Relaxed point defects in Zn2VN3 (Cmc21)

Each is one defect in a periodic cell, named by the atoms that it adds and removes. Nearby atoms may have rearranged, and its site needn't be the most stable one. Unless it was free, the lattice is the bulk crystal's, which may come from another functional.

V in place of one Zn atom (N36V13Zn23, charge +2, atomic moments summing to 1 μB), loosely relaxed in r2SCAN:
72
Lattice="-9.4752 0 0 -4.7376 8.3326 0 0 0 -10.4506" pbc="T T T"
Zn -1.605 0.912 -10.429
Zn -6.319 3.728 -10.409
Zn -3.164 3.693 -10.407
Zn -11.029 6.464 -10.423
Zn -7.899 6.462 -10.41
N -4.71 0.804 -8.65
N -7.988 0.96 -8.583
N -9.481 3.593 -8.622
N -4.759 6.378 -8.637
N -1.442 1.022 -8.423
N -6.186 3.769 -8.404
N -3.287 3.777 -8.4
N -10.908 6.55 -8.42
N -8.011 6.546 -8.402
V -9.467 1.872 -7.915
V -4.737 4.646 -7.871
V -9.457 7.416 -7.871
Zn -6.281 1.86 -7.828
Zn -3.16 1.878 -7.795
Zn -11.058 4.647 -7.799
Zn -7.887 4.643 -7.793
Zn -12.614 7.386 -7.82
Zn -6.32 7.427 -7.792
N -9.458 1.945 -6.072
N -4.736 4.741 -6.01
N -9.469 7.513 -6.01
N -6.186 1.773 -5.824
N -3.285 1.768 -5.795
N -8.027 4.548 -5.788
N -10.919 4.551 -5.792
N -12.764 7.322 -5.821
N -6.182 7.335 -5.788
V -4.742 0.898 -5.269
V -9.476 3.67 -5.28
V -4.739 6.457 -5.261
Zn -7.887 0.897 -5.242
Zn -1.572 0.913 -5.21
Zn -6.316 3.681 -5.201
Zn -3.157 3.685 -5.201
Zn -11.054 6.459 -5.196
Zn -7.893 6.46 -5.201
N -4.749 0.813 -3.395
N -9.477 3.576 -3.404
N -4.733 6.37 -3.38
N -8.027 0.991 -3.213
N -1.44 1.003 -3.177
N -6.188 3.782 -3.172
N -3.295 3.777 -3.176
N -10.922 6.555 -3.169
N -8.028 6.552 -3.179
V -9.458 1.866 -2.676
V -9.465 7.429 -2.653
Zn -6.315 1.87 -2.638
Zn -3.16 1.866 -2.622
Zn -11.05 4.636 -2.607
Zn -7.904 4.642 -2.603
V -4.734 4.652 -2.646
Zn -12.628 7.417 -2.627
Zn -6.317 7.416 -2.609
N -9.386 1.922 -0.753
N -4.731 4.77 -0.757
N -9.459 7.537 -0.767
N -3.316 1.782 -0.591
N -10.937 4.545 -0.579
N -8.041 4.559 -0.572
N -6.195 7.335 -0.565
N -6.3 1.763 -0.541
N -12.755 7.464 -0.523
V -7.899 0.931 -0.023
V -4.733 0.892 -0.037
V -9.483 3.705 -0.027
V -4.768 6.47 -0.026

V in place of one Zn atom (N72V25Zn47, charge +3), loosely relaxed in r2SCAN:
144
Lattice="9.4752 5.5551 -5.2253 9.4752 -5.5551 5.2253 0 -11.1101 -5.2253" pbc="T T T"
N 10.969 -4.576 -8.662
N 9.468 -1.956 -8.62
N 6.191 -7.324 -8.423
N 12.766 -7.336 -8.428
N 8.032 -4.525 -8.422
V 9.471 -3.665 -7.931
Zn 7.881 -6.458 -7.809
Zn 11.067 -6.495 -7.834
N 9.491 -3.603 -6.103
N 9.467 -9.136 -6.032
N 4.726 -6.38 -6.015
N 14.217 -6.371 -6.031
N 9.498 2.026 -5.999
N 3.119 -9.384 -5.783
N 6.135 -9.326 -5.815
N 12.768 -9.328 -5.811
N 15.675 -9.329 -5.816
N 8.021 -6.554 -5.815
N 10.92 -6.545 -5.85
N 6.196 -3.779 -5.806
N 12.751 -3.785 -5.85
N 8.038 -0.99 -5.809
N 10.926 -0.988 -5.804
V 1.562 -10.176 -5.267
V 4.742 -10.229 -5.267
V 14.212 -10.202 -5.275
V 9.474 -7.421 -5.283
V 14.206 -4.652 -5.283
V 4.741 -4.65 -5.273
V 9.483 -1.871 -5.291
V 9.466 3.71 -5.269
Zn 7.897 -10.183 -5.223
Zn 11.051 -10.189 -5.223
Zn 17.319 -10.215 -5.201
Zn 3.147 -7.37 -5.203
Zn 6.316 -7.403 -5.205
Zn 12.627 -7.417 -5.219
Zn 15.777 -7.424 -5.209
Zn 11.06 -4.652 -5.22
Zn 7.907 -4.643 -5.22
Zn 6.321 -1.863 -5.225
Zn 12.638 -1.873 -5.221
Zn 7.898 0.917 -5.216
Zn 11.064 0.916 -5.205
N 4.768 -10.3 -3.44
N 14.212 -10.3 -3.406
N 9.477 -7.513 -3.42
N 4.738 -4.745 -3.408
N 14.208 -4.737 -3.42
N 9.477 -1.961 -3.43
N 4.734 0.819 -3.391
N 14.213 0.817 -3.418
N 9.451 3.622 -3.445
N 6.19 -12.893 -3.19
N 12.756 -12.883 -3.19
N 8.021 -10.106 -3.208
N 10.921 -10.1 -3.202
N 3.274 -7.339 -3.208
N 6.187 -7.324 -3.194
N 12.765 -7.324 -3.202
N 15.665 -7.327 -3.197
N 1.444 -4.548 -3.198
N 8.033 -4.547 -3.208
N 10.923 -4.55 -3.213
N 17.506 -4.542 -3.196
N 3.305 -1.783 -3.19
N 6.19 -1.774 -3.198
N 12.764 -1.774 -3.204
N 15.66 -1.776 -3.202
N 8.03 1.001 -3.198
N 10.915 1.006 -3.191
V 4.746 -12.026 -2.66
V 14.211 -12.011 -2.658
V 9.472 -9.228 -2.667
V 4.736 -6.457 -2.664
V 14.21 -6.451 -2.664
V 9.478 -3.675 -2.669
V 4.752 -0.899 -2.671
V 14.211 -0.901 -2.668
V 9.47 1.877 -2.667
Zn 7.899 -12.009 -2.614
Zn 11.052 -12 -2.617
Zn 3.211 -9.229 -2.615
Zn 6.335 -9.225 -2.592
Zn 12.632 -9.234 -2.606
Zn 15.759 -9.226 -2.588
Zn 7.904 -6.456 -2.604
Zn 11.054 -6.46 -2.607
Zn 1.591 -6.445 -2.584
Zn 17.347 -6.44 -2.587
Zn 3.165 -3.697 -2.605
Zn 6.321 -3.693 -2.606
Zn 12.633 -3.683 -2.609
Zn 15.781 -3.684 -2.608
Zn 7.908 -0.915 -2.608
Zn 11.055 -0.914 -2.607
Zn 6.321 1.873 -2.62
Zn 12.638 1.854 -2.601
N 9.469 -9.138 -0.796
N 4.733 -6.358 -0.802
N 14.216 -6.358 -0.792
N 9.472 -3.579 -0.796
N 4.761 -0.789 -0.779
N 14.21 -0.802 -0.796
N 9.583 -14.773 -0.724
N 8.034 -12.128 -0.585
N 10.903 -12.096 -0.583
N 6.18 -9.337 -0.586
N 12.771 -9.333 -0.587
N 8.028 -6.55 -0.581
N 10.925 -6.553 -0.581
N 6.185 -3.772 -0.585
N 12.772 -3.767 -0.583
N 15.669 -3.772 -0.584
N 3.277 -3.749 -0.585
N 8.029 -0.982 -0.585
N 10.915 -0.993 -0.585
N 17.504 -1.006 -0.577
N 1.506 -0.812 -0.55
V 4.732 -4.641 -0.056
V 14.216 -4.644 -0.051
V 9.473 -1.867 -0.051
V 9.476 -12.961 -0.032
Zn 7.892 -10.19 0.006
Zn 11.054 -10.166 0.005
Zn 6.312 -7.419 0.003
V 9.475 -7.422 -0.049
Zn 12.642 -7.421 0
Zn 7.895 -4.641 -0.001
Zn 11.057 -4.637 -0.033
Zn 3.219 -1.869 0.022
Zn 6.348 -1.878 0.018
Zn 12.63 -1.852 0.001
Zn 15.755 -1.87 0.011
N 9.485 -7.509 1.838
N 9.477 -1.98 1.838
N 8.041 -4.555 2.047
N 10.921 -4.558 2.013
V 9.49 -3.69 2.544
Zn 12.638 -3.674 2.548
V 9.477 -9.225 2.562
Zn 7.886 -6.48 2.603
Zn 11.077 -6.477 2.551
Zn 6.307 -3.696 2.617

Zn in place of one V atom (N72V23Zn49, charge -3), relaxed in r2SCAN:
144
Lattice="9.4752 5.5551 -5.2253 9.4752 -5.5551 5.2253 0 -11.1101 -5.2253" pbc="T T T"
N 6.156 -7.352 -8.404
N 12.796 -7.352 -8.404
N 7.869 -4.608 -8.418
N 11.082 -4.605 -8.415
Zn 9.474 -3.705 -7.85
Zn 7.883 -6.417 -7.81
Zn 11.071 -6.415 -7.809
N 9.476 -9.15 -6.002
N 4.739 -6.369 -6.005
N 14.213 -6.369 -6.005
N 9.476 1.962 -5.999
N 3.318 -9.338 -5.802
N 6.208 -9.329 -5.803
N 12.742 -9.329 -5.804
N 15.632 -9.338 -5.803
N 8.03 -6.554 -5.762
N 10.922 -6.554 -5.762
N 6.149 -3.77 -5.773
N 12.803 -3.769 -5.772
N 9.477 -3.522 -5.793
N 8.001 -0.994 -5.801
N 10.95 -0.996 -5.801
V 4.757 -10.209 -5.267
V 14.193 -10.209 -5.267
V 9.475 -7.432 -5.251
V 4.72 -4.651 -5.25
V 9.475 3.682 -5.254
Zn 7.902 -10.202 -5.199
Zn 11.049 -10.202 -5.2
Zn 3.15 -7.431 -5.195
Zn 6.319 -7.422 -5.203
Zn 12.633 -7.422 -5.202
Zn 15.801 -7.431 -5.196
V 14.231 -4.651 -5.25
Zn 7.902 -4.615 -5.235
Zn 11.05 -4.616 -5.236
Zn 6.325 -1.863 -5.213
V 9.474 -1.856 -5.219
Zn 12.627 -1.862 -5.212
Zn 7.899 0.896 -5.205
Zn 11.052 0.894 -5.207
Zn 1.571 -10.188 -5.115
Zn 17.375 -10.192 -5.117
N 4.793 -10.305 -3.409
N 14.157 -10.305 -3.409
N 9.476 -7.521 -3.373
N 4.735 -4.729 -3.378
N 14.216 -4.73 -3.378
N 4.734 0.814 -3.391
N 14.217 0.813 -3.392
N 9.476 3.576 -3.386
N 9.475 -1.94 -3.316
N 6.204 -12.894 -3.188
N 12.748 -12.894 -3.187
N 8.034 -10.105 -3.184
N 10.918 -10.106 -3.185
N 3.314 -7.31 -3.178
N 6.198 -7.334 -3.182
N 12.755 -7.333 -3.181
N 15.638 -7.312 -3.178
N 8.014 -4.555 -3.172
N 10.938 -4.557 -3.172
N 1.451 -4.535 -3.166
N 17.501 -4.534 -3.165
N 3.284 -1.773 -3.181
N 6.186 -1.772 -3.183
N 12.766 -1.772 -3.182
N 15.668 -1.774 -3.182
N 8.021 1.007 -3.182
N 10.931 1.006 -3.183
V 9.477 -3.679 -2.668
V 4.753 -12.015 -2.649
Zn 7.903 -12.018 -2.578
Zn 11.049 -12.018 -2.578
V 14.2 -12.015 -2.648
Zn 3.163 -9.253 -2.596
Zn 15.79 -9.252 -2.596
Zn 6.329 -9.239 -2.579
V 9.477 -9.232 -2.636
Zn 12.623 -9.239 -2.581
Zn 1.553 -6.494 -2.593
V 4.751 -6.451 -2.64
Zn 7.899 -6.456 -2.591
Zn 11.054 -6.457 -2.589
V 14.203 -6.451 -2.64
Zn 17.399 -6.493 -2.592
Zn 3.156 -3.681 -2.576
Zn 6.319 -3.682 -2.592
Zn 12.633 -3.682 -2.592
Zn 15.796 -3.681 -2.575
V 4.737 -0.903 -2.646
Zn 7.895 -0.896 -2.58
Zn 11.056 -0.897 -2.578
V 14.215 -0.904 -2.647
Zn 6.317 1.87 -2.587
V 9.477 1.879 -2.645
Zn 12.636 1.87 -2.589
N 9.475 -14.707 -0.783
N 9.476 -9.145 -0.766
N 4.747 -6.362 -0.767
N 14.204 -6.362 -0.767
N 9.476 -3.588 -0.784
N 4.742 -0.825 -0.786
N 14.209 -0.825 -0.786
N 7.992 -12.092 -0.591
N 10.959 -12.094 -0.591
N 6.206 -9.325 -0.562
N 12.746 -9.324 -0.563
N 8.027 -6.55 -0.569
N 10.925 -6.551 -0.567
N 3.294 -3.768 -0.559
N 6.193 -3.779 -0.571
N 12.758 -3.778 -0.571
N 15.657 -3.768 -0.558
N 1.444 -1.008 -0.58
N 8.022 -1.002 -0.561
N 10.928 -1.003 -0.559
N 17.506 -1.008 -0.582
V 9.475 -12.945 -0.019
Zn 7.899 -10.22 0.046
Zn 11.053 -10.22 0.045
Zn 6.323 -7.423 0.026
V 9.476 -7.426 -0.031
Zn 12.63 -7.423 0.028
V 4.741 -4.648 -0.031
Zn 7.905 -4.641 0.03
Zn 11.046 -4.641 0.03
V 14.209 -4.648 -0.03
Zn 3.146 -1.853 0.04
Zn 6.317 -1.873 0.029
V 9.474 -1.881 -0.03
Zn 12.634 -1.873 0.031
Zn 15.804 -1.853 0.04
N 9.475 -12.936 1.744
N 9.476 -7.5 1.828
N 9.475 -1.966 1.83
N 10.931 -4.55 2.043
N 8.021 -4.55 2.042
V 9.477 -9.221 2.59
Zn 7.9 -6.449 2.646
Zn 11.053 -6.449 2.648
Zn 6.322 -3.682 2.648
V 9.476 -3.681 2.603
Zn 12.629 -3.682 2.649
